Relaxed structures from a DFT study of the CsCl-type RuAl(110) / about 10 Å of melt-quenched TaN / CsCl-type RuAl(110) junction

They can include metastable forms and reference structures, such as a clean host or a free molecule. Learned potentials proposed many of the starting structures, and made any amorphous part.

The stack (60 Al, 31 N, 60 Ru and 31 Ta atoms), relaxed in r2SCAN under constraints:
182
Lattice="8.9491 0 0 2.983 8.4373 0 0 0 43" pbc="T T F"
Al 1.492 0 6.5
Al 4.475 0 6.5
Al 7.458 0 6.5
Ru 2.983 2.109 6.5
Ru 5.966 2.109 6.5
Ru 8.949 2.109 6.5
Al 1.492 4.219 6.5
Al 4.475 4.219 6.5
Al 7.458 4.219 6.5
Ru 2.983 6.328 6.5
Ru 5.966 6.328 6.5
Ru 8.949 6.328 6.5
Ru 0 0 8.609
Ru 2.983 0 8.609
Ru 5.966 0 8.609
Al 1.492 2.109 8.609
Al 4.475 2.109 8.609
Al 7.458 2.109 8.609
Ru 2.983 4.219 8.609
Ru 5.966 4.219 8.609
Ru 8.949 4.219 8.609
Al 4.475 6.328 8.609
Al 7.458 6.328 8.609
Al 10.441 6.328 8.609
Al 7.465 0.003 10.684
Ru 2.969 2.11 10.719
Ru 5.96 2.124 10.702
Ru 8.953 2.11 10.715
Al 1.493 4.217 10.729
Al 4.442 4.21 10.734
Al 7.483 4.22 10.725
Ru 2.999 6.319 10.697
Ru 5.953 6.317 10.705
Ru 8.967 6.325 10.7
Al 4.464 8.434 10.7
Al 7.463 8.433 10.688
Al 7.49 6.327 12.738
Ru 2.978 0.004 12.762
Ru 5.998 0.036 12.787
Ru 8.917 0.005 12.822
Al 4.444 2.125 12.819
Al 7.426 2.134 12.809
Ru 5.959 4.234 12.808
Al 4.443 6.325 12.843
Al 10.512 6.324 12.762
Al 1.458 2.098 12.875
Ru 2.931 4.202 12.927
Ru 8.98 4.191 12.89
Al 7.44 4.247 14.831
Al 4.503 4.261 14.817
Al 4.415 8.43 14.78
Al 7.606 8.401 14.761
Ru 6.091 6.347 14.933
Ru 9.039 6.313 14.868
Al 10.424 8.407 14.943
Ru 2.902 2.037 15.088
Ru 5.815 2.138 15.06
Ru 8.756 2.091 15.09
Al 10.426 4.207 15.205
Ru 3.072 6.356 15.191
N 6.077 8.389 15.876
N 5.044 2.672 16.938
N 8.159 1.114 17.004
Ta 1.114 2.068 17.198
N 3.364 6.08 17.189
Ta 8.322 6.217 17.17
Ta 7.006 2.727 17.346
Ta 5.277 6.887 17.265
N 1.599 4.045 17.384
Ta 3.888 1.016 17.556
Ta 3.628 4.052 17.692
Ta 11.455 7.707 17.857
N 7.846 4.454 18.001
N 1.837 0.37 18.051
N 7.135 7.469 18.225
N 9.843 6.775 18.325
N 5.18 5.191 18.678
N 3.429 2.491 19.062
Ta 9.661 4.337 19.129
N 9.376 2.4 19.273
N 6.346 2.483 19.303
Ta 6.687 4.534 19.99
N 2.452 5.105 20.037
Ta 4.062 6.264 19.996
N 11.754 8.124 19.982
Ta 1.962 1.217 20.077
N 8.363 5.714 20.216
Ta 7.184 7.556 20.294
Ta 7.747 1.566 20.474
Ta 10.068 6.849 20.501
N 5.963 0.207 20.645
Ta 4.781 1.987 20.675
N 5.244 7.764 21.16
N 8.047 3.443 21.411
N 5.168 3.969 21.465
N 2.468 2.611 21.623
Ta 2.705 4.596 22.162
Ta 3.201 8.045 22.17
Ta 8.427 5.397 22.3
Ta 5.386 5.952 22.377
N 7.797 1.214 22.626
Ta 9.557 2.464 22.626
Ta 2.978 0.625 22.731
N 4.931 1.508 22.838
Ta 6.508 2.949 22.805
Ta 9.198 8.156 22.86
N 9.93 4.487 23.325
N 6.954 4.949 23.75
N 3.931 5.17 23.804
N 11.157 7.531 23.954
N 3.091 0.125 24.725
Ta 7.253 6.803 24.818
Ta 4.259 7.293 24.797
Ta 7.962 1.048 24.861
Ta 4.852 1.302 24.98
N 6.58 2.68 25.04
Ta 8.554 3.801 24.953
Ta 5.369 4.428 25.053
Ta 10.519 5.855 25.054
Ta 1.97 1.895 25.357
N 1.646 3.858 25.5
N 0.651 0.427 25.946
Ru 6.141 1.95 27.107
Ru 5.934 6.055 27.062
Ru 8.917 6.145 27.066
Ru 3.057 6.086 27.236
Ru 9.004 1.879 27.325
Ru 3.252 1.899 27.444
Al 1.578 4.004 27.429
Al 7.55 8.208 27.447
Al 10.482 8.149 27.498
Al 7.538 4.07 27.575
Al 4.585 8.191 27.553
Al 4.543 4.015 27.664
Al 10.503 6.117 29.442
Al 1.577 1.881 29.516
Al 7.548 1.898 29.51
Ru 9.059 4.007 29.495
Al 4.565 6.113 29.504
Al 7.543 6.126 29.465
Ru 3.059 8.213 29.514
Ru 6.066 8.215 29.505
Ru 9.028 8.233 29.471
Al 4.628 1.906 29.586
Ru 3.037 4.012 29.556
Ru 6.073 4.025 29.563
Ru 3.072 1.895 31.629
Ru 6.076 1.904 31.637
Ru 9.042 1.888 31.62
Al 1.569 4.01 31.648
Al 4.558 4.01 31.646
Al 7.575 4.013 31.639
Ru 3.067 6.122 31.617
Ru 6.064 6.121 31.616
Ru 9.041 6.126 31.597
Al 4.571 8.221 31.626
Al 7.554 8.231 31.627
Al 10.521 8.224 31.625
Al 1.585 1.899 33.724
Al 4.568 1.899 33.724
Al 7.551 1.899 33.724
Ru 3.076 4.009 33.724
Ru 6.059 4.009 33.724
Ru 9.042 4.009 33.724
Al 4.568 6.118 33.724
Al 7.551 6.118 33.724
Al 10.534 6.118 33.724
Ru 3.076 8.227 33.724
Ru 6.059 8.227 33.724
Ru 9.042 8.227 33.724
Ru 3.076 1.899 35.833
Ru 6.059 1.899 35.833
Ru 9.042 1.899 35.833
Al 1.585 4.009 35.833
Al 4.568 4.009 35.833
Al 7.551 4.009 35.833
Ru 3.076 6.118 35.833
Ru 6.059 6.118 35.833
Ru 9.042 6.118 35.833
Al 4.568 8.227 35.833
Al 7.551 8.227 35.833
Al 10.534 8.227 35.833

The stack (60 Al, 31 N, 60 Ru and 31 Ta atoms), relaxed in r2SCAN under constraints:
182
Lattice="8.9491 0 0 2.983 8.4373 0 0 0 43" pbc="T T F"
Al 1.492 0 6.5
Al 4.475 0 6.5
Al 7.458 0 6.5
Ru 2.983 2.109 6.5
Ru 5.966 2.109 6.5
Ru 8.949 2.109 6.5
Al 1.492 4.219 6.5
Al 4.475 4.219 6.5
Al 7.458 4.219 6.5
Ru 2.983 6.328 6.5
Ru 5.966 6.328 6.5
Ru 8.949 6.328 6.5
Ru 0 0 8.609
Ru 2.983 0 8.609
Ru 5.966 0 8.609
Al 1.492 2.109 8.609
Al 4.475 2.109 8.609
Al 7.458 2.109 8.609
Ru 2.983 4.219 8.609
Ru 5.966 4.219 8.609
Ru 8.949 4.219 8.609
Al 4.475 6.328 8.609
Al 7.458 6.328 8.609
Al 10.441 6.328 8.609
Al 1.503 0.004 10.718
Al 4.459 0.005 10.714
Ru 2.991 2.112 10.719
Ru 5.968 2.103 10.727
Ru 8.945 2.109 10.718
Al 4.496 4.213 10.694
Al 7.448 4.215 10.709
Al 10.433 4.219 10.701
Ru 2.999 6.32 10.7
Ru 5.966 6.323 10.708
Ru 8.926 6.341 10.691
Al 10.449 8.434 10.7
Al 10.416 6.322 12.688
Ru 5.974 0.049 12.815
Ru 8.947 0.028 12.822
Al 1.506 2.106 12.838
Ru 3.024 4.169 12.783
Ru 8.929 4.219 12.805
Al 4.506 6.333 12.8
Al 7.414 6.33 12.81
Ru 2.99 0.005 12.862
Al 4.48 2.09 12.899
Al 7.46 2.122 12.893
Ru 5.961 4.182 12.862
Al 1.575 4.141 14.752
Ru 2.899 6.288 14.809
Ru 8.995 6.363 14.825
Al 4.546 0.012 14.904
Al 7.484 0.061 14.907
Al 4.459 4.216 14.909
Al 7.424 4.263 14.922
Al 4.405 8.422 14.89
Ru 9.001 2.186 15.08
Ru 5.92 6.385 15.115
Ru 2.983 2.021 15.247
Ru 5.974 2.12 15.273
Ta 9.18 5.224 16.962
Ta 3.525 6.238 17.092
Ta 6.166 7.674 17.244
Ta 7.631 2.463 17.266
Ta 1.391 1.796 17.419
Ta 4.36 2.337 17.385
Ta 9.036 8.12 17.475
N 4.317 4.418 17.638
Ta 6.291 4.917 17.64
N 4.176 8.11 17.626
N 10.601 6.723 17.786
N 7.812 6.387 18.023
N 9.631 3.649 18.163
N 4.403 0.472 18.639
N 7.126 3.266 19.084
Ta 11.584 8.415 19.078
N 1.259 1.295 19.507
N 4.671 2.848 19.579
Ta 10.317 5.695 19.554
Ta 6.102 1.429 19.745
Ta 3.882 4.671 19.669
N 9.578 7.674 19.937
Ta 9.034 2.932 20.039
Ta 3.101 1.614 20.206
Ta 7.55 6.908 20.227
N 3.094 6.67 20.349
N 2.127 3.825 20.412
N 8.556 5.05 20.483
Ta 6.515 4.262 20.729
N 8.006 1.094 20.922
N 5.99 8.008 20.901
N 4.911 1.27 21.475
Ta 4.667 6.794 21.712
N 4.601 4.672 21.886
Ta 10.506 7.541 21.884
N 7.871 3.274 22.03
N 2.372 1.872 22.168
N 8.432 7.109 22.243
Ta 2.789 3.878 22.48
Ta 6.463 1.76 22.607
Ta 8.759 5.097 22.611
N 10.793 5.671 22.729
Ta 3.687 0.354 22.83
Ta 9.302 1.643 22.829
N 3.469 8.053 22.772
N 5.82 7.116 23.61
N 5.961 3.158 23.889
N 9.757 3.64 23.977
Ta 5.328 5.098 23.994
N 7.434 5.067 24.194
N 5.173 0.48 24.282
N 3.446 3.5 24.353
Ta 4.233 7.953 24.815
N 8.988 1.277 24.921
Ta 7.818 3.079 24.908
Ta 2.024 5.365 24.919
N 9.502 6.673 25.049
Ta 7.507 6.924 24.979
Ta 7.148 0.202 25.111
N 3.891 5.981 25.134
Ta 4.807 2.21 25.268
Ta 1.879 2.466 25.383
Ru 9.401 6.526 27.141
Ru 3.427 6.576 27.114
Ru 6.449 2.259 27.241
Ru 6.351 6.57 27.184
Ru 9.308 2.284 27.389
Al 1.941 0.198 27.546
Al 4.936 0.168 27.538
Ru 3.429 2.275 27.473
Al 1.899 4.379 27.526
Al 4.944 4.405 27.473
Al 7.864 4.461 27.483
Al 7.892 0.127 27.706
Al 7.871 6.49 29.44
Ru 3.429 4.399 29.51
Ru 6.395 4.392 29.521
Ru 9.367 4.407 29.512
Al 4.892 6.495 29.479
Al 10.88 6.477 29.483
Ru 0.453 0.148 29.586
Ru 6.375 0.138 29.593
Ru 3.417 0.171 29.557
Al 1.88 2.292 29.575
Al 4.959 2.281 29.573
Al 7.87 2.276 29.584
Ru 3.415 2.29 31.648
Al 1.919 4.391 31.638
Al 7.889 4.397 31.648
Ru 3.413 6.49 31.639
Ru 6.396 6.497 31.623
Ru 9.376 6.494 31.627
Al 1.931 0.175 31.676
Al 4.894 0.171 31.68
Al 7.89 0.167 31.676
Ru 6.398 2.28 31.669
Ru 9.373 2.285 31.661
Al 4.906 4.391 31.651
Ru 0.429 0.17 33.751
Ru 3.412 0.17 33.751
Ru 6.396 0.17 33.751
Al 1.921 2.28 33.751
Al 4.904 2.28 33.751
Al 7.887 2.28 33.751
Ru 3.412 4.389 33.751
Ru 6.396 4.389 33.751
Ru 9.379 4.389 33.751
Al 4.904 6.498 33.751
Al 7.887 6.498 33.751
Al 10.87 6.498 33.751
Al 1.921 0.17 35.86
Al 4.904 0.17 35.86
Al 7.887 0.17 35.86
Ru 3.412 2.28 35.86
Ru 6.396 2.28 35.86
Ru 9.379 2.28 35.86
Al 1.921 4.389 35.86
Al 4.904 4.389 35.86
Al 7.887 4.389 35.86
Ru 3.412 6.498 35.86
Ru 6.395 6.498 35.86
Ru 9.379 6.498 35.86

The stack (60 Al, 31 N, 60 Ru and 31 Ta atoms), relaxed in r2SCAN under constraints:
182
Lattice="8.9491 0 0 2.983 8.4373 0 0 0 43" pbc="T T F"
Al 1.492 0 6.5
Al 4.475 0 6.5
Al 7.458 0 6.5
Ru 2.983 2.109 6.5
Ru 5.966 2.109 6.5
Ru 8.949 2.109 6.5
Al 1.492 4.219 6.5
Al 4.475 4.219 6.5
Al 7.458 4.219 6.5
Ru 2.983 6.328 6.5
Ru 5.966 6.328 6.5
Ru 8.949 6.328 6.5
Ru 0 0 8.609
Ru 2.983 0 8.609
Ru 5.966 0 8.609
Al 1.492 2.109 8.609
Al 4.475 2.109 8.609
Al 7.458 2.109 8.609
Ru 2.983 4.219 8.609
Ru 5.966 4.219 8.609
Ru 8.949 4.219 8.609
Al 4.475 6.328 8.609
Al 7.458 6.328 8.609
Al 10.441 6.328 8.609
Al 7.469 0.005 10.701
Ru 2.977 2.105 10.705
Ru 5.96 2.105 10.716
Ru 8.968 2.113 10.701
Al 1.505 4.221 10.703
Al 4.463 4.216 10.706
Al 7.449 4.217 10.694
Ru 2.98 6.328 10.725
Ru 5.96 6.326 10.718
Ru 8.954 6.33 10.712
Al 4.473 8.432 10.698
Al 7.444 8.435 10.702
Ru 2.957 0.003 12.823
Al 1.512 2.122 12.848
Al 4.425 2.114 12.822
Al 7.513 2.111 12.757
Ru 2.978 4.223 12.832
Ru 5.956 4.237 12.807
Ru 8.943 4.245 12.792
Al 7.444 6.337 12.839
Ru 2.999 8.422 12.831
Ru 8.944 8.421 12.789
Al 4.474 6.329 12.862
Al 10.432 6.328 12.862
Al 4.48 0.032 14.791
Al 10.367 4.237 14.846
Al 7.43 4.251 14.832
Al 10.437 8.402 14.8
Al 1.447 0.017 14.903
Ru 6.023 2.106 14.851
Al 4.5 4.222 14.881
Ru 8.89 2.133 15.015
Ru 3.009 2.116 15.127
Ru 2.984 6.257 15.114
Ru 8.88 6.35 15.138
Ru 5.965 6.397 15.166
Ta 5.168 2.238 17.097
Ta 8.039 1.426 17.203
Ta 10.451 6.819 17.178
N 3.184 1.847 17.318
Ta 2.574 3.775 17.273
Ta 4.59 6.34 17.277
Ta 7.638 7.163 17.414
Ta 8.556 4.309 17.506
N 4.547 4.249 17.643
N 6.015 0.34 17.855
N 3.168 8.117 17.949
N 6.968 2.971 17.969
N 9.657 2.7 18.074
N 5.916 7.802 18.245
Ta 1.719 0.934 18.439
N 7.262 5.501 18.646
N 10.526 5.154 18.663
Ta 5.804 4.056 19.313
Ta 2.72 6.744 19.578
N 4.616 5.951 19.674
Ta 6.081 0.229 19.877
Ta 1.831 3.482 20.077
Ta 8.974 5.736 20.085
Ta 6.437 6.913 20.1
N 1.461 1.481 20.42
N 8.036 0.041 20.46
N 3.842 3.599 20.518
N 6.532 2.482 20.797
N 8.849 3.793 20.968
N 4.2 0.319 21.101
Ta 8.359 1.736 21.501
Ta 4.696 2.342 21.681
Ta 4.329 5.478 21.719
Ta 7.086 4.426 22.056
N 6.142 6.284 22.142
Ta 2.266 0.883 22.205
Ta 10.901 7.176 22.197
Ta 7.919 7.244 22.43
Ta 9.897 4.436 22.718
N 4.04 7.667 22.663
N 7.375 0.697 22.99
N 0.815 2.124 23.03
N 5.387 3.75 23.046
N 2.791 5.361 23.162
N 3.511 2.076 23.305
N 9.492 6.497 23.651
N 8.155 4.017 23.828
Ta 5.389 6.99 24.152
Ta 0.211 0.447 24.355
N 7.361 7.693 24.427
Ta 3.88 4.065 24.519
Ta 6.377 0.059 24.819
Ta 6.563 3.224 24.917
Ta 7.95 5.754 25.028
Ta 3.346 1.077 25.084
Ta 9.6 3.079 25.141
Ta 11.081 6.224 25.051
N 5.733 5.196 25.184
N 5.265 1.67 25.438
N 7.867 1.657 25.436
N 3.837 7.279 25.516
N 2.683 2.959 25.707
Ru 1.837 0.159 26.984
Ru 2.036 4.475 27.028
Ru 7.898 0.241 27.082
Ru 5.141 4.425 27.074
Ru 4.907 0.325 27.215
Ru 8.014 4.418 27.236
Al 3.567 6.475 27.419
Al 9.387 6.632 27.366
Al 3.473 2.417 27.522
Al 6.468 6.607 27.472
Al 6.487 2.322 27.575
Al 9.393 2.268 27.664
Ru 10.94 6.538 29.347
Al 0.477 0.179 29.432
Al 3.46 0.217 29.423
Al 6.474 0.206 29.409
Al 3.496 4.444 29.398
Al 6.47 4.451 29.431
Al 9.469 4.463 29.417
Ru 4.974 6.546 29.436
Ru 7.959 6.576 29.431
Ru 2.002 2.312 29.483
Ru 4.967 2.344 29.481
Ru 7.943 2.315 29.553
Ru 1.987 0.199 31.548
Ru 4.976 0.213 31.549
Ru 1.997 4.421 31.529
Ru 4.968 4.446 31.55
Ru 7.96 4.431 31.544
Al 3.459 6.54 31.541
Al 9.463 6.531 31.538
Ru 7.946 0.203 31.553
Al 3.488 2.318 31.589
Al 6.444 2.328 31.604
Al 9.458 2.314 31.602
Al 6.473 6.539 31.557
Al 0.498 0.214 33.655
Al 3.481 0.214 33.655
Al 6.464 0.214 33.655
Ru 1.99 2.323 33.655
Ru 4.973 2.323 33.655
Ru 7.956 2.323 33.655
Al 3.481 4.433 33.655
Al 6.464 4.433 33.655
Al 9.447 4.433 33.655
Ru 4.973 6.542 33.655
Ru 7.956 6.542 33.655
Ru 10.939 6.542 33.655
Ru 1.99 0.214 35.764
Ru 4.973 0.214 35.764
Ru 7.956 0.214 35.764
Al 3.481 2.323 35.764
Al 6.464 2.323 35.764
Al 9.447 2.323 35.764
Ru 1.99 4.433 35.764
Ru 4.973 4.433 35.764
Ru 7.956 4.433 35.764
Al 3.481 6.542 35.764
Al 6.464 6.542 35.764
Al 9.447 6.542 35.764

One of the parted halves (24 Al and 24 Ru atoms), relaxed in r2SCAN with the first 24 atoms held:
48
Lattice="8.9491 0 0 2.983 8.4373 0 0 0 43" pbc="T T F"
Al 1.492 0 6.5
Al 4.475 0 6.5
Al 7.458 0 6.5
Ru 2.983 2.109 6.5
Ru 5.966 2.109 6.5
Ru 8.949 2.109 6.5
Al 1.492 4.219 6.5
Al 4.475 4.219 6.5
Al 7.458 4.219 6.5
Ru 2.983 6.328 6.5
Ru 5.966 6.328 6.5
Ru 8.949 6.328 6.5
Ru 0 0 8.609
Ru 2.983 0 8.609
Ru 5.966 0 8.609
Al 1.492 2.109 8.609
Al 4.475 2.109 8.609
Al 7.458 2.109 8.609
Ru 2.983 4.219 8.609
Ru 5.966 4.219 8.609
Ru 8.949 4.219 8.609
Al 4.475 6.328 8.609
Al 7.458 6.328 8.609
Al 10.441 6.328 8.609
Al 1.492 0 10.706
Al 4.475 0 10.706
Al 7.458 0 10.705
Ru 2.983 2.11 10.695
Ru 5.966 2.11 10.695
Ru 8.949 2.109 10.695
Al 1.491 4.219 10.706
Al 4.474 4.219 10.705
Al 7.458 4.219 10.706
Ru 2.983 6.328 10.694
Ru 5.966 6.327 10.695
Ru 8.949 6.329 10.695
Ru 2.984 -0.001 12.806
Ru 8.948 0 12.805
Al 1.492 2.109 12.783
Al 4.476 2.108 12.781
Al 7.457 2.11 12.782
Ru 2.985 4.218 12.806
Ru 5.964 4.218 12.805
Ru 8.95 4.218 12.807
Al 4.474 6.329 12.782
Al 7.458 6.326 12.783
Al 10.442 6.326 12.783
Ru 8.95 8.435 12.805

One of the parted halves (36 Al, 31 N, 36 Ru and 31 Ta atoms), relaxed in r2SCAN with the first 24 atoms held:
134
Lattice="8.9491 0 0 2.983 8.4373 0 0 0 43" pbc="T T F"
Ru 0.429 0.17 33.751
Ru 3.412 0.17 33.751
Ru 6.396 0.17 33.751
Al 1.921 2.28 33.751
Al 4.904 2.28 33.751
Al 7.887 2.28 33.751
Ru 3.412 4.389 33.751
Ru 6.396 4.389 33.751
Ru 9.379 4.389 33.751
Al 4.904 6.498 33.751
Al 7.887 6.498 33.751
Al 10.87 6.498 33.751
Al 1.921 0.17 35.86
Al 4.904 0.17 35.86
Al 7.887 0.17 35.86
Ru 3.412 2.28 35.86
Ru 6.396 2.28 35.86
Ru 9.379 2.28 35.86
Al 1.921 4.389 35.86
Al 4.904 4.389 35.86
Al 7.887 4.389 35.86
Ru 3.412 6.498 35.86
Ru 6.395 6.498 35.86
Ru 9.379 6.498 35.86
Ru 9.052 5.669 14.565
Al 1.809 3.727 14.707
Ru 3.032 5.992 14.712
Al 7.756 7.884 14.749
Al 10.45 7.999 14.853
Al 4.265 8.252 14.929
Al 7.208 3.995 15.041
Ru 8.948 2.023 15.174
Ru 5.91 6.237 15.152
Al 4.48 3.984 15.285
Ru 3.138 1.581 15.404
Ru 6.007 1.48 15.632
Ta 9.072 5.262 16.863
Ta 3.469 6.191 17.027
Ta 6.13 7.641 17.136
Ta 1.374 1.754 17.344
Ta 7.623 2.438 17.358
Ta 4.28 2.294 17.544
N 4.281 4.353 17.463
N 4.124 8.075 17.549
Ta 9.006 8.197 17.605
N 10.528 6.706 17.682
Ta 6.259 4.908 17.81
N 7.756 6.42 17.944
N 9.596 3.649 18.024
N 4.3 0.366 18.768
Ta 8.616 0.014 19.04
N 7.119 3.333 19.141
N 1.237 1.303 19.469
N 4.565 2.813 19.531
Ta 10.358 5.757 19.529
Ta 3.932 4.707 19.674
Ta 6.126 1.489 19.845
N 9.614 7.763 19.87
Ta 9.036 2.979 20.007
Ta 3.034 1.635 20.23
Ta 7.548 7.051 20.209
N 2.082 3.884 20.358
N 8.584 5.164 20.436
N 3.087 6.731 20.369
Ta 6.563 4.421 20.751
N 8.042 1.165 20.958
N 5.985 8.084 21.008
N 4.904 1.366 21.53
N 4.653 4.716 21.796
Ta 4.642 6.863 21.779
Ta 10.536 7.641 21.86
N 7.951 3.361 21.984
N 2.348 1.983 22.185
N 8.488 7.202 22.203
Ta 2.846 3.977 22.424
Ta 6.488 1.866 22.636
Ta 8.805 5.203 22.583
N 10.839 5.755 22.721
Ta 3.667 0.484 22.876
Ta 9.266 1.75 22.891
N 3.462 8.144 22.851
N 5.844 7.237 23.672
N 6.004 3.27 23.897
N 9.769 3.738 23.985
Ta 5.315 5.194 23.979
N 7.462 5.178 24.131
N 5.192 0.57 24.304
N 3.491 3.618 24.318
Ta 7.853 3.219 24.92
Ta 2.03 5.424 24.916
Ta 4.249 8.044 24.865
N 9.007 1.381 25.035
N 9.547 6.778 25.037
Ta 7.541 6.989 24.986
Ta 7.16 0.313 25.149
N 3.877 6.082 25.13
Ta 4.848 2.31 25.27
Ta 1.953 2.552 25.335
Ru 9.404 6.54 27.126
Ru 3.438 6.584 27.131
Ru 6.367 6.572 27.183
Ru 9.309 2.23 27.294
Ru 6.426 2.253 27.265
Ru 3.418 2.279 27.448
Al 4.93 0.179 27.546
Al 1.892 4.38 27.507
Al 4.942 4.414 27.487
Al 7.867 4.442 27.499
Al 1.956 0.186 27.592
Al 7.896 0.111 27.731
Al 7.875 6.488 29.437
Ru 3.421 4.399 29.507
Ru 6.396 4.393 29.53
Ru 9.369 4.399 29.5
Al 4.895 6.492 29.484
Al 10.877 6.472 29.489
Ru 0.453 0.147 29.602
Ru 6.374 0.14 29.602
Ru 3.424 0.172 29.577
Al 1.874 2.291 29.555
Al 4.949 2.286 29.565
Al 7.886 2.278 29.556
Ru 3.411 2.289 31.644
Al 1.918 4.39 31.637
Al 7.894 4.394 31.648
Ru 3.413 6.488 31.641
Ru 6.399 6.495 31.626
Ru 9.375 6.49 31.627
Al 1.931 0.173 31.684
Al 4.898 0.173 31.689
Al 7.888 0.166 31.681
Ru 6.402 2.282 31.66
Ru 9.374 2.284 31.657
Al 4.902 4.389 31.65

One of the parted halves (30 Al and 30 Ru atoms), relaxed in r2SCAN with the first 24 atoms held:
60
Lattice="8.9491 0 0 2.983 8.4373 0 0 0 43" pbc="T T F"
Al 1.492 0 6.5
Al 4.475 0 6.5
Al 7.458 0 6.5
Ru 2.983 2.109 6.5
Ru 5.966 2.109 6.5
Ru 8.949 2.109 6.5
Al 1.492 4.219 6.5
Al 4.475 4.219 6.5
Al 7.458 4.219 6.5
Ru 2.983 6.328 6.5
Ru 5.966 6.328 6.5
Ru 8.949 6.328 6.5
Ru 0 0 8.609
Ru 2.983 0 8.609
Ru 5.966 0 8.609
Al 1.492 2.109 8.609
Al 4.475 2.109 8.609
Al 7.458 2.109 8.609
Ru 2.983 4.219 8.609
Ru 5.966 4.219 8.609
Ru 8.949 4.219 8.609
Al 4.475 6.328 8.609
Al 7.458 6.328 8.609
Al 10.441 6.328 8.609
Al 1.492 0.004 10.702
Al 4.475 0.004 10.702
Al 7.458 0.004 10.702
Ru 2.984 2.113 10.712
Ru 5.967 2.113 10.712
Ru 8.95 2.113 10.712
Al 1.492 4.223 10.702
Al 4.475 4.223 10.702
Al 7.458 4.223 10.702
Ru 2.984 6.332 10.712
Ru 5.967 6.332 10.712
Ru 8.95 6.332 10.712
Ru 2.984 0.007 12.796
Ru 5.967 0.007 12.795
Ru 8.95 0.007 12.796
Al 1.493 2.116 12.821
Al 4.475 2.116 12.821
Al 7.459 2.116 12.821
Ru 2.984 4.226 12.796
Ru 5.967 4.225 12.796
Ru 8.95 4.225 12.796
Al 4.476 6.335 12.821
Al 7.459 6.334 12.821
Al 10.442 6.335 12.821
Al 1.493 0.009 14.885
Al 4.476 0.009 14.885
Al 7.459 0.009 14.885
Ru 2.985 2.118 14.911
Ru 5.967 2.118 14.911
Ru 8.95 2.119 14.911
Al 4.476 4.228 14.885
Al 7.459 4.228 14.885
Al 10.442 4.227 14.886
Ru 2.984 6.337 14.911
Ru 5.967 6.337 14.911
Ru 8.951 6.337 14.911

One of the parted halves (30 Al and 30 Ru atoms, net moment 5.9 μB), relaxed in r2SCAN with the first 24 atoms held:
60
Lattice="8.9491 0 0 2.983 8.4373 0 0 0 43" pbc="T T F"
Al 1.492 0 6.5
Al 4.475 0 6.5
Al 7.458 0 6.5
Ru 2.983 2.109 6.5
Ru 5.966 2.109 6.5
Ru 8.949 2.109 6.5
Al 1.492 4.219 6.5
Al 4.475 4.219 6.5
Al 7.458 4.219 6.5
Ru 2.983 6.328 6.5
Ru 5.966 6.328 6.5
Ru 8.949 6.328 6.5
Ru 0 0 8.609
Ru 2.983 0 8.609
Ru 5.966 0 8.609
Al 1.492 2.109 8.609
Al 4.475 2.109 8.609
Al 7.458 2.109 8.609
Ru 2.983 4.219 8.609
Ru 5.966 4.219 8.609
Ru 8.949 4.219 8.609
Al 4.475 6.328 8.609
Al 7.458 6.328 8.609
Al 10.441 6.328 8.609
Al 1.491 0 10.705
Al 4.474 0 10.705
Al 7.457 0 10.705
Ru 2.983 2.109 10.711
Ru 5.966 2.109 10.711
Ru 8.949 2.109 10.711
Al 1.491 4.218 10.705
Al 4.474 4.218 10.705
Al 7.458 4.218 10.705
Ru 2.983 6.328 10.711
Ru 5.966 6.328 10.711
Ru 8.949 6.328 10.711
Ru 0 0 12.802
Ru 2.983 -0.001 12.802
Ru 5.966 0 12.802
Al 1.491 2.109 12.816
Al 4.475 2.109 12.816
Al 7.457 2.109 12.816
Ru 2.983 4.219 12.802
Ru 5.966 4.219 12.802
Ru 8.949 4.218 12.802
Al 4.474 6.328 12.815
Al 7.458 6.328 12.816
Al 10.44 6.328 12.816
Al 1.491 0 14.891
Al 7.457 0 14.891
Ru 2.983 2.109 14.912
Ru 5.965 2.109 14.913
Ru 8.949 2.109 14.913
Al 1.492 4.218 14.891
Al 4.474 4.218 14.891
Al 7.457 4.218 14.892
Ru 2.983 6.328 14.912
Ru 5.965 6.328 14.912
Ru 8.949 6.328 14.912
Al 7.457 8.436 14.891
